Relaxed structures from a DFT study of interstitial O in amorphous In-Ga-Zn oxide (In:Ga:Zn = 5:1:3)

They can include metastable forms and reference structures, such as a clean host or a free molecule. Learned potentials proposed many of the starting structures, and made any amorphous part.

A periodic cell (Ga8In40O97Zn24, charge -2), relaxed in HSE06:
169
Lattice="12.9703 0 0 0 12.9703 0 0 0 12.9703" pbc="T T T"
Ga 4.852 8.278 0.026
In 3.807 4.888 0.13
O 11.659 9.679 0.065
O 7.773 0.922 0.259
O 10.678 3.432 0.31
O 3.462 9.421 0.258
O 12.759 12.209 0.414
O 3.767 2.705 0.573
In 6.133 2.809 0.839
O 9.048 11.217 0.839
O 5.477 11.941 0.781
Zn 0.923 0.649 0.906
O 0.81 7.708 0.907
In 9.146 2.251 1.005
O 9.689 8.063 1.234
In 10.923 12.155 1.261
O 0.702 2.62 1.437
O 5.537 4.966 1.453
In 7.37 12.274 1.513
In 7.253 6.258 1.612
O 5.838 7.87 1.556
O 12.194 5.641 1.708
Zn 12.016 3.685 1.796
O 9.238 5.497 1.814
In 12.732 9.395 1.863
O 10.477 1.006 1.951
O 2.817 4.972 2.025
Zn 3.029 9.41 2.145
O 2.457 0.406 2.247
O 1.436 10.473 2.199
In 2.632 2.721 2.333
O 5.4 1.579 2.361
O 7.789 3.006 2.395
In 9.206 9.72 2.354
In 4.403 12.579 2.428
In 1.119 6.362 2.563
O 11.064 10.657 2.746
In 10.624 6.833 2.795
O 7.34 10.464 2.916
O 2.851 7.598 3.017
In 4.524 6.054 3.06
Zn 5.803 9.236 3.15
O 4.267 10.54 3.246
O 7.963 0.153 3.331
O 12.409 7.876 3.328
O 11.041 3.327 3.488
In 8.932 4.387 3.648
In 1.377 11.875 3.642
Zn 11.266 1.421 3.719
O 7.182 5.74 3.672
O 12.602 12.94 3.684
O 9.272 8.254 3.792
In 6.835 1.811 3.878
O 0.834 4.793 3.962
O 5.287 7.727 4.321
O 2.854 2.73 4.374
O 5.176 12.877 4.376
Zn 11.998 4.599 4.64
O 10.303 5.74 4.616
O 0.113 10.25 4.742
In 7.783 11.668 4.735
O 3.685 5.529 4.912
In 11.533 11.63 4.939
O 8.271 3.041 5.035
Ga 2.251 4.378 5.057
In 3.199 7.791 5.096
Ga 12.762 8.498 5.097
Zn 6.862 6.895 5.197
O 2.539 12.495 5.232
O 10.72 0.72 5.513
In 3.913 1.28 5.452
Ga 9.501 8.851 5.474
O 9.643 10.734 5.457
In 4.535 11.172 5.467
O 1.101 7.335 5.564
O 5.791 2.242 5.692
O 6.513 10.378 5.661
O 3.215 9.713 5.94
O 11.138 8.213 6.071
Zn 9.343 1.93 6.245
Zn 6.948 3.798 6.344
O 8.041 8.078 6.369
O 8.152 12.961 6.388
O 12.193 5.024 6.507
O 6.396 5.604 6.721
O 1.825 4.343 6.854
In 10.636 6.299 6.862
O 12.578 11.895 6.883
In 1.515 12.743 7.05
O 3.352 7.238 7.1
O 5.086 12.529 7.096
Ga 7.045 9.488 7.211
Zn 11.556 0.837 7.311
In 6.594 0.971 7.291
O 3.001 1.309 7.306
Zn 9.255 11.821 7.449
In 1.302 6.424 7.527
O 7.916 2.55 7.559
In 4.425 5.64 7.634
O 10.757 2.676 7.812
O 0.35 1.38 7.89
In 12.694 3.589 7.925
O 9.187 5.306 7.886
In 3.161 9.224 7.941
O 4.557 3.675 8.117
O 5.484 9.364 8.06
O 8.542 10.2 8.11
Zn 2.69 3.05 8.244
O 1.117 8.468 8.179
O 2.667 11.523 8.409
In 7.386 6.106 8.565
O 10.567 12.604 8.633
Zn 12.209 11.362 8.667
In 4.121 0.082 8.867
O 11.018 7.459 8.859
In 9.11 3.389 9.049
O 12.831 5.529 9.023
O 2.602 5.724 9.216
O 6.016 1.094 9.305
O 5.412 6.649 9.275
In 9.674 8.954 9.325
O 1.12 3.305 9.487
O 7.931 7.803 9.556
O 7.223 4.269 9.7
Zn 5.374 8.597 9.798
O 11.571 9.955 9.82
O 3.32 1.71 9.947
In 5.345 3.089 9.918
In 0.014 8.34 9.853
Zn 11.14 5.916 10.027
O 3.486 9.194 9.981
In 0.855 1.301 10.067
O 0.535 12.152 10.089
Ga 10.423 0.5 10.281
O 8.941 1.565 10.298
Ga 1.189 5.112 10.405
Zn 3.96 6.124 10.522
In 2.415 10.912 10.47
O 11.824 1.612 10.609
O 10.058 4.451 10.64
O 3.965 12.191 11.095
In 7.23 0.785 11.152
O 0.819 6.963 11.173
O 7.168 11.721 11.228
O 0.996 9.716 11.335
O 5.045 4.614 11.355
O 9.237 9.217 11.442
Zn 11.404 3.224 11.457
Zn 6.927 4.912 11.53
Zn 7.61 8.074 11.459
In 12.378 11.116 11.633
O 10.479 12.163 11.577
O 5.935 9.067 11.693
O 5.641 1.954 11.823
O 2.353 4.468 11.75
O 12.792 4.505 11.777
Zn 8.859 11.108 11.828
In 3.652 1.251 11.966
O 10.883 6.742 11.969
Zn 5.454 11.099 11.962
O 1.567 1.321 12.097
O 3.806 6.911 12.325
Zn 2.011 8.219 12.362
O 7.756 6.439 12.472
Zn 1.145 3.265 12.592
Ga 10.434 8.413 12.595
In 9.548 5.15 12.681
O 7.843 3.708 12.773
Zn 12.721 6.275 12.788

A periodic cell (Ga8In40O96Zn24), relaxed in r2SCAN:
168
Lattice="12.9703 0 0 0 12.9703 0 0 0 12.9703" pbc="T T T"
Ga 4.819 8.251 0.033
O 11.615 9.647 0.084
O 3.261 2.94 0.244
In 3.906 4.971 0.207
O 7.753 0.981 0.285
O 10.824 3.476 0.318
O 3.473 9.443 0.257
O 12.789 12.101 0.487
O 5.406 12.088 0.699
In 6.299 2.845 0.822
O 9.03 11.2 0.82
O 0.863 7.744 0.937
Zn 0.875 0.581 1.04
In 9.254 2.252 0.956
O 9.545 8.02 1.217
In 10.895 12.153 1.23
O 5.688 4.93 1.331
In 7.342 12.245 1.445
O 0.746 2.532 1.591
In 7.336 6.358 1.574
O 5.776 7.829 1.584
O 12.241 5.656 1.721
Zn 12.136 3.689 1.843
O 9.259 5.467 1.825
In 12.748 9.461 1.86
O 10.537 1.02 1.955
O 2.995 4.983 2.121
Zn 3.056 9.376 2.157
O 1.497 10.473 2.216
O 2.481 0.401 2.252
O 5.078 1.906 2.305
In 2.831 2.657 2.365
O 7.816 2.956 2.362
In 9.18 9.719 2.355
In 4.379 12.549 2.424
In 1.165 6.415 2.619
In 10.624 6.843 2.797
O 11.035 10.673 2.765
O 7.296 10.483 2.879
O 2.928 7.589 3.045
In 4.714 6.028 3.17
Zn 5.807 9.246 3.214
O 7.871 0.206 3.253
O 12.388 7.914 3.313
O 4.273 10.546 3.273
O 11.067 3.357 3.499
In 8.949 4.342 3.618
O 7.054 5.756 3.627
Zn 11.357 1.457 3.71
In 1.41 11.848 3.695
O 12.65 12.96 3.663
In 6.703 1.837 3.836
O 9.21 8.238 3.802
O 0.873 4.827 3.978
O 5.209 -0.001 4.312
O 2.84 2.716 4.438
O 5.327 7.774 4.416
Zn 12.025 4.62 4.645
O 10.259 5.74 4.635
O 0.127 10.289 4.734
In 7.765 11.74 4.701
In 11.515 11.664 4.9
O 8.249 3.021 4.998
Ga 2.273 4.367 5.081
O 3.779 5.487 5.055
In 3.208 7.832 5.116
Ga 12.765 8.538 5.08
Zn 6.979 6.967 5.172
O 2.587 12.497 5.273
O 9.614 10.786 5.438
O 10.737 0.744 5.482
In 3.913 1.296 5.542
O 1.104 7.356 5.508
Ga 9.503 8.914 5.462
In 4.531 11.205 5.471
O 6.513 10.416 5.636
O 5.776 2.306 5.702
O 11.141 8.262 6.042
O 3.193 9.742 5.956
Zn 9.351 1.944 6.214
Zn 6.983 3.815 6.3
O 8.164 0.057 6.365
O 8.076 8.118 6.396
O 12.227 5.106 6.494
O 6.532 5.629 6.673
In 10.6 6.338 6.786
O 1.796 4.345 6.882
O 12.546 11.908 6.883
O 5.066 12.636 7.039
O 3.29 7.215 7.14
In 1.492 12.739 7.074
Ga 7.031 9.535 7.202
Zn 11.531 0.837 7.306
In 6.618 1.034 7.312
O 2.95 1.328 7.39
In 4.494 5.616 7.363
Zn 9.251 11.892 7.45
In 1.24 6.422 7.478
O 7.938 2.619 7.56
O 10.735 2.689 7.771
O 0.315 1.399 7.913
In 12.678 3.577 7.895
In 3.136 9.217 7.958
O 5.457 9.434 8.043
O 4.542 3.706 8.08
O 9.325 5.401 8.121
O 8.498 10.292 8.111
O 1.073 8.443 8.187
Zn 2.675 3.103 8.288
O 2.684 11.501 8.406
In 7.383 6.108 8.594
Zn 12.179 11.36 8.66
O 10.56 12.637 8.672
O 11.008 7.566 8.839
In 4.114 0.092 8.873
O 12.687 5.505 9.014
In 9.127 3.353 9.113
O 5.374 6.652 9.146
O 6.016 1.112 9.335
O 2.508 5.673 9.347
In 9.626 9.033 9.313
O 1.109 3.322 9.548
O 7.852 7.88 9.53
O 7.206 4.272 9.745
Zn 10.858 5.927 9.789
Zn 5.413 8.601 9.752
In 5.284 3.105 9.912
In 12.9 8.328 9.856
O 11.532 10.007 9.857
O 3.359 1.768 9.999
O 3.485 9.122 10.011
In 0.851 1.279 10.075
O 0.529 12.128 10.071
Ga 10.442 0.537 10.33
O 8.925 1.553 10.322
Ga 1.022 5.174 10.321
Zn 3.962 6.252 10.414
In 2.401 10.876 10.46
O 11.842 1.662 10.655
O 10.213 4.379 10.671
O 3.99 12.151 11.038
In 7.196 0.798 11.179
O 0.758 6.937 11.196
O 4.908 4.665 11.324
O 0.974 9.681 11.339
O 7.154 11.72 11.303
O 9.22 9.217 11.444
Zn 11.662 3.321 11.523
Zn 7.598 8.088 11.454
Zn 6.857 4.913 11.558
In 12.373 11.107 11.648
O 5.905 9.034 11.697
O 10.485 12.211 11.655
Zn 8.875 11.112 11.807
O 5.595 2.002 11.905
In 3.664 1.141 11.988
O 0.337 4.434 11.954
O 10.907 6.719 11.985
Zn 5.426 11.047 11.951
O 1.558 1.127 12.118
O 3.7 6.889 12.308
O 7.756 6.43 12.42
Zn 1.989 8.258 12.358
Ga 10.394 8.378 12.609
Zn 1.318 3.015 12.737
O 7.963 3.69 12.669
In 9.588 5.136 12.653
Zn 12.742 6.335 12.85
